Relaxed structures from a DFT study of an adlayer of NH on Co/Si-terminated CoSi(100)

They can include metastable forms and reference structures, such as a clean host or a free molecule. Learned potentials proposed many of the starting structures, and made any amorphous part.

A slab (Co48H18N18Si48), relaxed in rev-vdW-DF2 with the first 48 atoms held:
132
Lattice="12.4992 0 0 -3.1248 9.3744 0 0 0 25" pbc="T T F"
Co 0 2.219 6
Co 6.25 2.219 6
Co 3.125 5.344 6
Co 9.374 5.344 6
Co 0 8.469 6
Co 6.25 8.469 6
Si 0.983 0 6.055
Si 7.232 0 6.055
Si 4.107 3.125 6.055
Si 10.357 3.125 6.055
Si 0.983 6.25 6.055
Si 7.232 6.25 6.055
Si 4.687 0.58 6.874
Si 10.937 0.58 6.874
Co 2.468 1.562 6.929
Co 8.718 1.562 6.929
Si 1.562 3.704 6.874
Si 7.812 3.704 6.874
Co -0.657 4.687 6.929
Co 5.593 4.687 6.929
Si -1.562 6.829 6.874
Si 4.687 6.829 6.874
Co 2.468 7.812 6.929
Co 8.718 7.812 6.929
Co 4.687 2.468 8.21
Co 10.937 2.468 8.21
Co 1.562 5.593 8.21
Co 7.812 5.593 8.21
Co -1.562 8.718 8.21
Co 4.687 8.718 8.21
Si 0.58 1.562 8.264
Si 6.829 1.562 8.264
Si 3.704 4.687 8.264
Si 9.954 4.687 8.264
Si 0.58 7.812 8.264
Si 6.829 7.812 8.264
Co 5.344 0 9.139
Co 11.594 0 9.139
Si 3.125 0.983 9.084
Si 9.374 0.983 9.084
Co 2.219 3.125 9.139
Co 8.469 3.125 9.139
Si 0 4.107 9.084
Si 6.25 4.107 9.084
Co -0.906 6.25 9.139
Co 5.344 6.25 9.139
Si 3.125 7.232 9.084
Si 9.374 7.232 9.084
Co 3.135 5.352 10.314
Co 6.284 2.185 10.447
Si 0.991 6.225 10.432
Si 7.183 6.235 10.449
Co 0.032 8.476 10.4
Co 6.281 8.521 10.405
Si -2.112 9.353 10.446
Co 0.021 2.229 10.45
Si 4.111 3.183 10.48
Si 10.368 3.179 10.513
Co 9.352 5.323 10.509
Si 4.131 9.291 10.474
Si 4.662 0.531 11.34
Si 10.946 0.539 11.31
Si 1.625 3.702 11.299
Si 7.742 3.738 11.345
Co 5.525 4.742 11.295
Si -1.56 6.824 11.29
Co 2.434 7.811 11.32
Co 8.756 7.805 11.268
Co 2.466 1.544 11.375
Co -0.624 4.737 11.434
Co 8.732 1.617 11.477
Si 4.034 6.358 12.092
Co 4.678 2.41 12.495
Co 1.782 5.581 12.492
Si 6.761 7.608 12.495
Co -1.363 8.604 12.53
Co 4.761 8.571 12.5
Co 11.021 2.431 12.568
Si 0.622 1.372 12.65
Si 6.788 1.62 12.655
Co 7.581 5.566 12.652
Si 0.675 7.587 12.728
Si 9.855 5.154 12.805
Co 2.251 3.216 13.494
Si 0.274 4.377 13.639
Co 8.206 9.239 13.601
N 6.848 0.224 13.718
Si 9.526 1.246 13.693
N 9.931 3.628 13.673
Co -0.918 6.33 13.748
N 0.162 2.625 13.819
Co 8.122 3.173 13.773
N 6.307 8.847 13.752
Co 2.009 9.085 13.768
N 0.653 0.028 13.899
Si 3.435 1.318 13.889
N 6.078 2.817 13.892
N 0.061 8.956 13.876
N 8.947 6.142 14.016
Co 5.149 6.461 13.968
Si 6.29 4.546 14.304
Si 3.119 5.013 14.376
H 7.326 0.435 14.615
H 10.377 3.799 14.598
Si 9.518 7.665 14.717
H 6.358 8.454 14.706
H 1.098 0.433 14.75
H 0.052 2.326 14.797
H 5.919 2.297 14.768
H 8.631 5.504 14.845
H -0.287 8.525 14.782
N -0.55 4.911 15.021
N 8.67 1.761 15.084
N 2.586 2.075 15.136
N 4.74 4.863 15.129
N -1.423 7.354 15.339
N 7.653 4.314 15.355
H 1.316 6.032 15.496
N 8.193 8.425 15.47
N 2.334 6.046 15.601
N 4.646 7.473 15.595
Si 2.977 7.623 15.586
H 9.195 2.251 15.816
H 5.128 8.351 15.812
N 1.984 8.957 15.801
H 3.023 2.509 15.95
H -0.202 5.161 15.946
H 4.789 5.283 16.067
H 5.55 0.4 16.238
H 7.552 3.706 16.177
H -1.383 6.787 16.191
H 8.42 9.134 16.177

A slab (Co48H19N19Si48), relaxed in rev-vdW-DF2 with the first 48 atoms held:
134
Lattice="12.4992 0 0 -3.1248 9.3744 0 0 0 25" pbc="T T F"
Co 0 2.219 6
Co 6.25 2.219 6
Co 3.125 5.344 6
Co 9.374 5.344 6
Co 0 8.469 6
Co 6.25 8.469 6
Si 0.983 0 6.055
Si 7.232 0 6.055
Si 4.107 3.125 6.055
Si 10.357 3.125 6.055
Si 0.983 6.25 6.055
Si 7.232 6.25 6.055
Si 4.687 0.58 6.874
Si 10.937 0.58 6.874
Co 2.468 1.562 6.929
Co 8.718 1.562 6.929
Si 1.562 3.704 6.874
Si 7.812 3.704 6.874
Co -0.657 4.687 6.929
Co 5.593 4.687 6.929
Si -1.562 6.829 6.874
Si 4.687 6.829 6.874
Co 2.468 7.812 6.929
Co 8.718 7.812 6.929
Co 4.687 2.468 8.21
Co 10.937 2.468 8.21
Co 1.562 5.593 8.21
Co 7.812 5.593 8.21
Co -1.562 8.718 8.21
Co 4.687 8.718 8.21
Si 0.58 1.562 8.264
Si 6.829 1.562 8.264
Si 3.704 4.687 8.264
Si 9.954 4.687 8.264
Si 0.58 7.812 8.264
Si 6.829 7.812 8.264
Co 5.344 0 9.139
Co 11.594 0 9.139
Si 3.125 0.983 9.084
Si 9.374 0.983 9.084
Co 2.219 3.125 9.139
Co 8.469 3.125 9.139
Si 0 4.107 9.084
Si 6.25 4.107 9.084
Co -0.906 6.25 9.139
Co 5.344 6.25 9.139
Si 3.125 7.232 9.084
Si 9.374 7.232 9.084
Co 0.025 2.26 10.421
Co 3.125 5.349 10.379
Co -0.021 8.431 10.45
Co 6.27 8.479 10.414
Si -2.123 9.361 10.418
Co 6.269 2.199 10.455
Si 4.124 3.164 10.492
Si 10.385 3.159 10.483
Co 9.38 5.29 10.493
Si 7.23 6.211 10.458
Si 1 6.251 10.495
Si 4.124 9.368 10.456
Co 8.729 7.788 11.246
Si 4.654 0.578 11.278
Si 10.945 0.555 11.259
Co 2.491 1.568 11.252
Si 1.616 3.745 11.299
Si -1.594 6.833 11.313
Co 2.45 7.834 11.268
Si 7.737 3.664 11.351
Co 5.547 4.739 11.438
Si 4.558 6.763 11.371
Co 8.706 1.609 11.475
Co -0.567 4.755 11.499
Co 11.123 2.438 12.531
Co 4.822 8.622 12.478
Si 0.659 1.357 12.566
Co 4.708 2.388 12.569
Co 7.867 5.47 12.621
Si 6.9 7.641 12.602
Co -1.687 8.637 12.62
Si 10.001 4.793 12.69
Co 1.813 5.712 12.664
Si 0.505 8.06 12.652
Si 6.796 1.44 12.767
Si 3.878 4.463 13.132
Co 2.172 3.147 13.381
Co 8.384 9.244 13.395
Si 9.615 1.314 13.615
Co 4.894 0.083 13.743
Si 0.293 4.318 13.683
N 6.399 8.949 13.74
N 6.785 0.045 13.827
N 0.249 2.525 13.845
N 9.982 3.427 13.786
Co -1.158 6.241 13.808
Co 4.867 6.452 13.792
N 0.602 6.718 13.752
Co 8.141 3.044 13.862
N 6.192 2.738 13.956
N 9.324 6.003 13.973
N 6.763 6.354 13.951
N 2.994 6.534 14.016
N -0.263 9.232 13.957
Si 3.325 1.534 14.189
Si 6.454 4.536 14.332
Si 9.662 7.724 14.483
H 10.472 3.7 14.675
N 4.763 4.747 14.732
H 0.938 7.011 14.69
H 6.334 8.616 14.712
H 0.232 2.172 14.814
H 5.963 2.262 14.843
H 9.048 5.42 14.808
H 2.769 5.918 14.818
H 7.243 6.771 14.774
H -0.448 8.665 14.839
Si 3.368 8.08 14.918
N -0.613 4.8 15.061
N 8.877 1.677 15.206
N 8.413 8.546 15.3
N 2.563 2.438 15.38
N 7.735 4.274 15.44
N -1.423 7.354 15.4
N 1.89 8.581 15.546
H 8.264 0.962 15.604
N 4.698 7.322 15.608
H 4.444 5.056 15.66
H -0.1 5.252 15.825
H 9.35 2.224 15.926
H 3.083 3.098 15.961
H 5.501 7.696 16.117
H 8.735 9.16 16.058
H 7.551 3.671 16.25
H -1.56 6.769 16.232
H 1.745 9.215 16.334

A slab (Co48H19N19Si48), relaxed in rev-vdW-DF2 with the first 48 atoms held:
134
Lattice="12.4992 0 0 -3.1248 9.3744 0 0 0 25" pbc="T T F"
Co 0 2.219 6
Co 6.25 2.219 6
Co 3.125 5.344 6
Co 9.374 5.344 6
Co 0 8.469 6
Co 6.25 8.469 6
Si 0.983 0 6.055
Si 7.232 0 6.055
Si 4.107 3.125 6.055
Si 10.357 3.125 6.055
Si 0.983 6.25 6.055
Si 7.232 6.25 6.055
Si 4.687 0.58 6.874
Si 10.937 0.58 6.874
Co 2.468 1.562 6.929
Co 8.718 1.562 6.929
Si 1.562 3.704 6.874
Si 7.812 3.704 6.874
Co -0.657 4.687 6.929
Co 5.593 4.687 6.929
Si -1.562 6.829 6.874
Si 4.687 6.829 6.874
Co 2.468 7.812 6.929
Co 8.718 7.812 6.929
Co 4.687 2.468 8.21
Co 10.937 2.468 8.21
Co 1.562 5.593 8.21
Co 7.812 5.593 8.21
Co -1.562 8.718 8.21
Co 4.687 8.718 8.21
Si 0.58 1.562 8.264
Si 6.829 1.562 8.264
Si 3.704 4.687 8.264
Si 9.954 4.687 8.264
Si 0.58 7.812 8.264
Si 6.829 7.812 8.264
Co 5.344 0 9.139
Co 11.594 0 9.139
Si 3.125 0.983 9.084
Si 9.374 0.983 9.084
Co 2.219 3.125 9.139
Co 8.469 3.125 9.139
Si 0 4.107 9.084
Si 6.25 4.107 9.084
Co -0.906 6.25 9.139
Co 5.344 6.25 9.139
Si 3.125 7.232 9.084
Si 9.374 7.232 9.084
Co 0.021 2.23 10.366
Co 6.242 2.195 10.415
Co 3.157 5.338 10.431
Co 9.351 5.334 10.441
Si 1.008 6.219 10.446
Co 0.025 8.468 10.394
Si 4.129 9.367 10.443
Si 1 0.035 10.491
Si 4.102 3.105 10.453
Si 10.369 3.105 10.456
Si 7.238 6.298 10.51
Co 6.285 8.479 10.493
Si 4.646 0.497 11.31
Si 10.992 0.697 11.341
Co 8.748 1.577 11.282
Si 7.76 3.644 11.318
Co -0.671 4.692 11.256
Co 5.607 4.694 11.312
Si -1.59 6.777 11.28
Si 4.691 6.834 11.319
Co 2.472 7.811 11.341
Si 1.438 3.645 11.386
Co 8.739 7.919 11.434
Co 2.411 1.6 11.466
Co 4.758 2.307 12.516
Co 1.716 5.526 12.518
Co -1.418 8.587 12.509
Co 11.195 2.563 12.582
Si 3.78 4.557 12.621
Si 9.962 4.578 12.642
Co 7.822 5.503 12.6
Co 4.659 8.746 12.614
Si 6.853 1.408 12.663
Si 0.638 7.656 12.671
Si 6.849 8.258 12.736
Si 0.811 1.227 13.187
Co 5.165 6.2 13.581
Co 8.11 3.01 13.689
Co 1.815 3.253 13.747
Co -1.252 6.207 13.71
N 6.873 6.811 13.699
Co 2.149 9.308 13.69
Co 11.472 0.236 13.781
N 6.194 2.708 13.815
N 3.213 5.841 13.794
N 9.324 5.888 13.813
Si 9.564 7.666 13.773
N 3.701 3.24 13.875
N 9.935 3.247 13.939
N -0.073 3.285 13.936
N 0.062 8.913 13.86
Si 6.491 4.417 14.043
N 0.62 6.285 13.984
Si 3.511 7.565 14.028
N 6.097 9.35 14.041
Si 3.44 1.33 14.173
H 7.279 6.927 14.645
N 1.78 1.538 14.696
H 5.882 2.183 14.716
H -0.361 2.626 14.729
H 4.18 3.583 14.735
H 2.985 5.402 14.7
H 1.128 6.834 14.742
Si 9.613 1.589 14.779
H 10.319 3.784 14.77
H 9.178 5.531 14.767
H -0.132 8.478 14.776
Si 0.23 4.737 14.902
H 5.966 8.738 14.866
N 8.802 8.208 15.19
N 4.757 1.159 15.251
N 5.511 5.074 15.257
N 2.477 8.007 15.281
N 11.19 1.344 15.384
N 8.186 2.097 15.519
N -1.263 5.267 15.496
H 1.467 1.816 15.633
N 1.607 4.084 15.582
H 9.406 8.672 15.876
H 5.875 5.642 16.026
H 2.853 8.596 16.029
H 4.642 0.6 16.1
H 11.269 0.764 16.225
H 8.257 2.815 16.248
H 2.348 4.47 16.167
H -1.337 5.939 16.266

A slab (Co48H19N19Si48), relaxed in rev-vdW-DF2 with the first 48 atoms held:
134
Lattice="12.4992 0 0 -3.1248 9.3744 0 0 0 25" pbc="T T F"
Co 0 2.219 6
Co 6.25 2.219 6
Co 3.125 5.344 6
Co 9.374 5.344 6
Co 0 8.469 6
Co 6.25 8.469 6
Si 0.983 0 6.055
Si 7.232 0 6.055
Si 4.107 3.125 6.055
Si 10.357 3.125 6.055
Si 0.983 6.25 6.055
Si 7.232 6.25 6.055
Si 4.687 0.58 6.874
Si 10.937 0.58 6.874
Co 2.468 1.562 6.929
Co 8.718 1.562 6.929
Si 1.562 3.704 6.874
Si 7.812 3.704 6.874
Co -0.657 4.687 6.929
Co 5.593 4.687 6.929
Si -1.562 6.829 6.874
Si 4.687 6.829 6.874
Co 2.468 7.812 6.929
Co 8.718 7.812 6.929
Co 4.687 2.468 8.21
Co 10.937 2.468 8.21
Co 1.562 5.593 8.21
Co 7.812 5.593 8.21
Co -1.562 8.718 8.21
Co 4.687 8.718 8.21
Si 0.58 1.562 8.264
Si 6.829 1.562 8.264
Si 3.704 4.687 8.264
Si 9.954 4.687 8.264
Si 0.58 7.812 8.264
Si 6.829 7.812 8.264
Co 5.344 0 9.139
Co 11.594 0 9.139
Si 3.125 0.983 9.084
Si 9.374 0.983 9.084
Co 2.219 3.125 9.139
Co 8.469 3.125 9.139
Si 0 4.107 9.084
Si 6.25 4.107 9.084
Co -0.906 6.25 9.139
Co 5.344 6.25 9.139
Si 3.125 7.232 9.084
Si 9.374 7.232 9.084
Co 0.026 2.26 10.419
Co 3.124 5.352 10.381
Co -0.022 8.429 10.448
Co 6.268 8.478 10.416
Si -2.121 9.356 10.418
Co 6.272 2.199 10.453
Si 4.125 3.166 10.486
Si 10.385 3.16 10.483
Co 9.378 5.289 10.493
Si 7.23 6.212 10.46
Si 0.999 6.25 10.495
Si 4.124 9.368 10.457
Co 2.492 1.57 11.247
Co 8.731 7.789 11.25
Si 4.649 0.579 11.277
Si 10.944 0.555 11.258
Si 1.615 3.747 11.296
Si -1.596 6.828 11.313
Co 2.448 7.836 11.271
Si 7.736 3.666 11.352
Co 5.548 4.741 11.432
Si 4.559 6.766 11.375
Co 8.705 1.609 11.476
Co -0.57 4.758 11.506
Co 11.122 2.437 12.524
Co 4.821 8.625 12.486
Si 0.659 1.347 12.556
Co 4.718 2.397 12.56
Co 7.865 5.474 12.627
Si 6.901 7.642 12.606
Si 0.513 8.03 12.647
Co -1.689 8.621 12.624
Si 9.993 4.792 12.693
Co 1.801 5.714 12.669
Si 6.797 1.439 12.766
Si 3.88 4.471 13.124
Co 2.177 3.152 13.373
Co 8.393 9.238 13.392
Si 9.619 1.315 13.616
Co 4.895 0.081 13.719
Si 0.302 4.304 13.691
N 6.403 8.95 13.745
N 6.781 0.05 13.836
N 0.259 2.507 13.836
N 9.977 3.42 13.781
Co -1.162 6.216 13.84
Co 4.859 6.459 13.802
N 0.586 6.709 13.781
Co 8.138 3.043 13.859
N -0.262 9.247 13.924
N 6.19 2.742 13.952
N 9.32 6.006 13.982
N 6.757 6.357 13.958
N 2.984 6.532 14.022
Si 3.347 1.552 14.165
Si 6.452 4.538 14.334
Si 9.679 7.72 14.536
H 10.488 3.705 14.663
N 4.761 4.75 14.73
H 0.96 6.987 14.706
H 6.338 8.619 14.719
H 0.24 2.153 14.804
H 5.961 2.267 14.839
H 9.059 5.425 14.822
H 2.766 5.909 14.821
H 7.239 6.767 14.781
H -0.389 8.749 14.818
Si 3.348 8.08 14.916
N -0.63 4.741 15.05
N 8.878 1.678 15.205
N 8.433 8.593 15.296
N 2.578 2.417 15.378
N 7.731 4.269 15.44
N -1.55 7.15 15.505
H 8.267 0.961 15.604
N 4.677 7.328 15.618
N 1.86 8.588 15.553
H 4.44 5.049 15.66
H 9.347 2.231 15.923
H -0.26 5.185 15.893
H 3.085 3.084 15.962
H -0.797 7.583 16.041
H 5.474 7.707 16.132
H 8.732 9.211 16.059
H 7.55 3.668 16.252
H 1.816 9.287 16.301

A slab (Co48H19N19Si48), relaxed in rev-vdW-DF2 with the first 48 atoms held:
134
Lattice="12.4992 0 0 -3.1248 9.3744 0 0 0 25" pbc="T T F"
Co 0 2.219 6
Co 6.25 2.219 6
Co 3.125 5.344 6
Co 9.374 5.344 6
Co 0 8.469 6
Co 6.25 8.469 6
Si 0.983 0 6.055
Si 7.232 0 6.055
Si 4.107 3.125 6.055
Si 10.357 3.125 6.055
Si 0.983 6.25 6.055
Si 7.232 6.25 6.055
Si 4.687 0.58 6.874
Si 10.937 0.58 6.874
Co 2.468 1.562 6.929
Co 8.718 1.562 6.929
Si 1.562 3.704 6.874
Si 7.812 3.704 6.874
Co -0.657 4.687 6.929
Co 5.593 4.687 6.929
Si -1.562 6.829 6.874
Si 4.687 6.829 6.874
Co 2.468 7.812 6.929
Co 8.718 7.812 6.929
Co 4.687 2.468 8.21
Co 10.937 2.468 8.21
Co 1.562 5.593 8.21
Co 7.812 5.593 8.21
Co -1.562 8.718 8.21
Co 4.687 8.718 8.21
Si 0.58 1.562 8.264
Si 6.829 1.562 8.264
Si 3.704 4.687 8.264
Si 9.954 4.687 8.264
Si 0.58 7.812 8.264
Si 6.829 7.812 8.264
Co 5.344 0 9.139
Co 11.594 0 9.139
Si 3.125 0.983 9.084
Si 9.374 0.983 9.084
Co 2.219 3.125 9.139
Co 8.469 3.125 9.139
Si 0 4.107 9.084
Si 6.25 4.107 9.084
Co -0.906 6.25 9.139
Co 5.344 6.25 9.139
Si 3.125 7.232 9.084
Si 9.374 7.232 9.084
Si 1.009 0.014 10.448
Co 0.005 2.186 10.426
Co 6.254 2.22 10.361
Co 3.096 5.345 10.45
Co 9.395 5.329 10.42
Si 7.261 6.218 10.444
Co 6.287 8.474 10.403
Si 7.255 0.045 10.488
Si 4.114 3.121 10.452
Si 10.358 3.083 10.451
Si 0.986 6.294 10.488
Co 0.043 8.485 10.487
Co 5.59 4.689 11.248
Si 10.91 0.517 11.326
Si 4.728 0.657 11.329
Si 1.479 3.677 11.343
Co -0.65 4.675 11.267
Si -1.557 6.784 11.318
Si 4.683 6.808 11.256
Co 2.506 1.637 11.403
Si 7.681 3.615 11.381
Co 8.715 7.805 11.384
Co 2.482 7.933 11.426
Co 8.679 1.589 11.468
Co 7.949 5.482 12.51
Co 4.836 8.604 12.513
Co -1.594 8.681 12.548
Co 11.045 2.339 12.566
Co 4.902 2.522 12.565
Si 10.029 4.479 12.601
Si 3.745 4.764 12.592
Co 1.573 5.556 12.553
Si 0.61 1.411 12.72
Si 6.876 7.647 12.669
Si 0.594 8.05 12.73
Si 7.04 1.187 13.217
Co -1.096 6.039 13.628
Co 1.853 3.026 13.715
Co 5.003 6.275 13.723
Co 8.434 9.345 13.687
Co 5.156 0.22 13.765
Co 8.008 3.203 13.751
N 3.665 3.442 13.766
N 9.442 5.761 13.756
N 3.06 6.01 13.79
N 0.601 6.644 13.787
N -0.074 2.812 13.93
N 6.118 3.249 13.938
N 9.89 3.176 13.906
Si 9.705 7.491 13.863
Si 3.359 7.76 13.867
N 6.332 8.914 13.86
Si 3.329 1.518 14.031
N 6.878 6.278 13.981
N -0.26 9.161 13.95
Si 9.685 1.319 14.216
N 8.007 1.49 14.735
H 5.787 2.609 14.724
H 4.041 3.763 14.683
Si 0.148 4.371 14.747
H 9.229 5.369 14.686
H 2.886 5.6 14.718
H 1.038 6.825 14.709
H 7.408 6.811 14.736
H -0.41 2.15 14.753
H 10.307 3.578 14.769
H 6.136 8.467 14.771
Si 6.435 4.725 14.883
H -0.35 8.697 14.866
N 4.573 1.395 15.243
N 8.782 7.987 15.19
N 2.522 8.305 15.237
N 11.031 1.135 15.272
N 1.588 3.867 15.422
N -1.116 5.192 15.476
N 4.97 5.317 15.496
N 7.794 4.048 15.586
H 7.703 1.824 15.659
H 3.018 8.867 15.935
H 4.407 0.778 16.047
H 2.31 4.281 16.009
H 9.23 8.495 15.956
H 10.952 0.537 16.098
H 8.546 4.476 16.129
H -0.918 5.798 16.278
H 4.975 5.994 16.267

A slab (Co48H20N20Si48), relaxed in rev-vdW-DF2 with the first 48 atoms held:
136
Lattice="12.4992 0 0 -3.1248 9.3744 0 0 0 25" pbc="T T F"
Co 0 2.219 6
Co 6.25 2.219 6
Co 3.125 5.344 6
Co 9.374 5.344 6
Co 0 8.469 6
Co 6.25 8.469 6
Si 0.983 0 6.055
Si 7.232 0 6.055
Si 4.107 3.125 6.055
Si 10.357 3.125 6.055
Si 0.983 6.25 6.055
Si 7.232 6.25 6.055
Si 4.687 0.58 6.874
Si 10.937 0.58 6.874
Co 2.468 1.562 6.929
Co 8.718 1.562 6.929
Si 1.562 3.704 6.874
Si 7.812 3.704 6.874
Co -0.657 4.687 6.929
Co 5.593 4.687 6.929
Si -1.562 6.829 6.874
Si 4.687 6.829 6.874
Co 2.468 7.812 6.929
Co 8.718 7.812 6.929
Co 4.687 2.468 8.21
Co 10.937 2.468 8.21
Co 1.562 5.593 8.21
Co 7.812 5.593 8.21
Co -1.562 8.718 8.21
Co 4.687 8.718 8.21
Si 0.58 1.562 8.264
Si 6.829 1.562 8.264
Si 3.704 4.687 8.264
Si 9.954 4.687 8.264
Si 0.58 7.812 8.264
Si 6.829 7.812 8.264
Co 5.344 0 9.139
Co 11.594 0 9.139
Si 3.125 0.983 9.084
Si 9.374 0.983 9.084
Co 2.219 3.125 9.139
Co 8.469 3.125 9.139
Si 0 4.107 9.084
Si 6.25 4.107 9.084
Co -0.906 6.25 9.139
Co 5.344 6.25 9.139
Si 3.125 7.232 9.084
Si 9.374 7.232 9.084
Co 0.017 2.243 10.432
Co 6.279 2.208 10.436
Co 3.12 5.347 10.372
Si 7.227 6.218 10.449
Co -0.001 8.447 10.438
Co 6.251 8.47 10.434
Si -2.129 9.368 10.438
Si 4.124 9.373 10.449
Si 10.384 3.148 10.495
Si 4.122 3.163 10.482
Co 9.385 5.301 10.485
Si 1.004 6.251 10.478
Co 2.466 7.835 11.249
Si 10.938 0.509 11.3
Si 4.665 0.588 11.261
Co 2.483 1.57 11.26
Si 1.603 3.744 11.291
Si 7.751 3.676 11.345
Si -1.587 6.839 11.307
Co 8.726 7.792 11.271
Co 5.54 4.736 11.42
Si 4.539 6.76 11.385
Co 8.714 1.61 11.493
Co -0.571 4.773 11.48
Co 4.767 8.645 12.505
Si 0.689 1.415 12.636
Co 11.066 2.345 12.554
Co 4.729 2.388 12.559
Co 7.876 5.512 12.586
Si 6.853 7.632 12.604
Si 0.676 7.992 12.631
Co -1.482 8.654 12.556
Si 6.771 1.437 12.688
Si 10.009 4.835 12.687
Co 1.818 5.689 12.651
Si 3.868 4.411 13.129
Co 2.109 3.147 13.393
Si 9.546 1.291 13.733
Si 0.282 4.437 13.737
Co 8.128 9.238 13.681
Co 4.967 0.107 13.8
N 0.121 2.669 13.794
Co 8.152 3.103 13.798
N 9.983 3.461 13.762
Co -1.183 6.283 13.821
Co 4.833 6.404 13.778
N 0.597 6.685 13.773
N 6.237 8.907 13.754
N 6.209 2.753 13.903
N 6.724 6.327 13.931
N -0.084 9.205 13.88
N 0.566 0.092 13.961
N 6.842 0.088 13.987
N 9.324 6.063 13.965
N 2.97 6.475 14.029
Si 3.36 1.551 14.135
Si 6.451 4.547 14.319
H 7.431 0.654 14.733
H 10.441 3.688 14.674
N 4.754 4.699 14.732
H 0.933 6.966 14.713
Si 9.595 7.715 14.67
H 6 8.531 14.684
H 1.023 0.517 14.794
H 0.03 2.341 14.766
H 6.011 2.288 14.803
H 9.021 5.456 14.786
H 2.752 5.828 14.81
H 7.186 6.811 14.755
H -0.329 8.657 14.754
Si 3.316 7.971 14.968
N 8.607 1.679 15.123
N -0.629 4.842 15.136
N 2.443 2.272 15.342
N 7.762 4.286 15.389
N -1.417 7.429 15.43
N 8.139 8.188 15.41
N 4.673 7.259 15.627
N 1.866 8.544 15.588
H 4.431 5.012 15.656
H 9.035 2.141 15.931
H -0.137 5.342 15.885
H 2.818 2.913 16.042
H 7.625 3.668 16.196
H 5.447 7.609 16.192
H 8.204 8.823 16.213
H -1.432 6.838 16.267
H 1.787 9.189 16.377

A slab (Co48H20N20Si48), relaxed in rev-vdW-DF2 with the first 48 atoms held:
136
Lattice="12.4992 0 0 -3.1248 9.3744 0 0 0 25" pbc="T T F"
Co 0 2.219 6
Co 6.25 2.219 6
Co 3.125 5.344 6
Co 9.374 5.344 6
Co 0 8.469 6
Co 6.25 8.469 6
Si 0.983 0 6.055
Si 7.232 0 6.055
Si 4.107 3.125 6.055
Si 10.357 3.125 6.055
Si 0.983 6.25 6.055
Si 7.232 6.25 6.055
Si 4.687 0.58 6.874
Si 10.937 0.58 6.874
Co 2.468 1.562 6.929
Co 8.718 1.562 6.929
Si 1.562 3.704 6.874
Si 7.812 3.704 6.874
Co -0.657 4.687 6.929
Co 5.593 4.687 6.929
Si -1.562 6.829 6.874
Si 4.687 6.829 6.874
Co 2.468 7.812 6.929
Co 8.718 7.812 6.929
Co 4.687 2.468 8.21
Co 10.937 2.468 8.21
Co 1.562 5.593 8.21
Co 7.812 5.593 8.21
Co -1.562 8.718 8.21
Co 4.687 8.718 8.21
Si 0.58 1.562 8.264
Si 6.829 1.562 8.264
Si 3.704 4.687 8.264
Si 9.954 4.687 8.264
Si 0.58 7.812 8.264
Si 6.829 7.812 8.264
Co 5.344 0 9.139
Co 11.594 0 9.139
Si 3.125 0.983 9.084
Si 9.374 0.983 9.084
Co 2.219 3.125 9.139
Co 8.469 3.125 9.139
Si 0 4.107 9.084
Si 6.25 4.107 9.084
Co -0.906 6.25 9.139
Co 5.344 6.25 9.139
Si 3.125 7.232 9.084
Si 9.374 7.232 9.084
Si 0.989 0 10.446
Co 0.03 2.247 10.427
Co 6.273 2.198 10.413
Co 3.125 5.353 10.371
Co -0.011 8.441 10.449
Co 6.261 8.46 10.44
Si 10.391 3.137 10.477
Si 4.121 3.159 10.484
Co 9.394 5.328 10.467
Si 1.003 6.247 10.482
Si 7.221 6.26 10.461
Si 4.134 9.355 10.454
Si 10.901 0.515 11.307
Si 4.673 0.583 11.257
Co 2.492 1.567 11.269
Si 1.617 3.74 11.296
Si 7.747 3.67 11.306
Si -1.584 6.824 11.314
Co 2.474 7.833 11.254
Co 8.733 1.602 11.374
Co 5.522 4.737 11.396
Si 4.552 6.778 11.39
Co 8.7 7.849 11.377
Co -0.579 4.752 11.474
Co 11.071 2.305 12.526
Co 7.851 5.509 12.509
Co 4.819 8.661 12.54
Si 0.703 1.415 12.647
Co 4.761 2.37 12.556
Co 1.806 5.671 12.646
Si 0.683 8.003 12.631
Co -1.497 8.645 12.573
Si 6.838 1.458 12.652
Si 9.968 4.775 12.652
Si 6.872 7.676 12.787
Si 3.916 4.383 13.156
Co 2.125 3.159 13.411
Co 8.155 3.072 13.653
N 10.01 3.396 13.747
Si 0.296 4.408 13.74
Co 4.846 6.385 13.749
Co 4.964 0.108 13.817
N 0.105 2.657 13.772
Co -1.166 6.24 13.772
N 0.601 6.68 13.752
N 6.229 2.797 13.857
N 9.331 5.987 13.913
N 6.73 6.297 13.89
N 6.165 9.09 13.898
N -0.084 9.207 13.886
Co 8.05 9.315 13.925
N 0.553 0.11 13.999
N 6.828 0.079 13.971
N 2.966 6.435 14.037
Si 9.548 1.512 14.096
Si 3.374 1.556 14.14
Si 6.546 4.6 14.383
Si 9.675 7.681 14.44
H 7.349 0.615 14.695
H -0.173 2.31 14.72
H 10.467 3.684 14.654
H 0.914 6.943 14.704
H 1.03 0.548 14.815
H 6.014 2.338 14.755
N 4.824 4.718 14.758
H 9.041 5.41 14.755
H 2.74 5.781 14.81
H -0.329 8.647 14.755
H 5.839 8.581 14.779
Si 3.291 7.935 14.932
N -0.652 4.83 15.102
N 10.731 1.324 15.348
N 2.471 2.281 15.35
N 7.869 4.145 15.365
N -1.414 7.4 15.363
H 7.544 7.307 15.518
N 4.813 7.488 15.527
N 8.278 8.023 15.466
N 1.872 8.512 15.608
H 4.411 4.814 15.69
H -0.202 5.32 15.881
H 2.829 2.906 16.072
H 10.405 0.811 16.176
H 7.779 3.536 16.182
H -1.535 6.795 16.183
H 4.917 6.88 16.345
H 8.419 8.534 16.339
H 1.815 9.155 16.4
